Relaxed crystal structures

Cs2PdI2Cl4 (I4/mmm), relaxed in PBE:
{"group": "I4/mmm", "cell": {"a": 8.363, "c": 9.07}, "sites": [["Cs", "4d", 0, 0.5, 0.25], ["Pd", "2a", 0, 0, 0], ["I", "4e", 0, 0, 0.3429], ["Cl", "8h", 0.1969, 0.1969, 0]]}

Cs2NaCoCl6 (Fm-3m), relaxed in PBE:
{"group": "Fm-3m", "cell": {"a": 10.335}, "sites": [["Cs", "8c", 0.25, 0.25, 0.25], ["Co", "4a", 0, 0, 0], ["Na", "4b", 0.5, 0.5, 0.5], ["Cl", "24e", 0.2219, 0, 0]]}
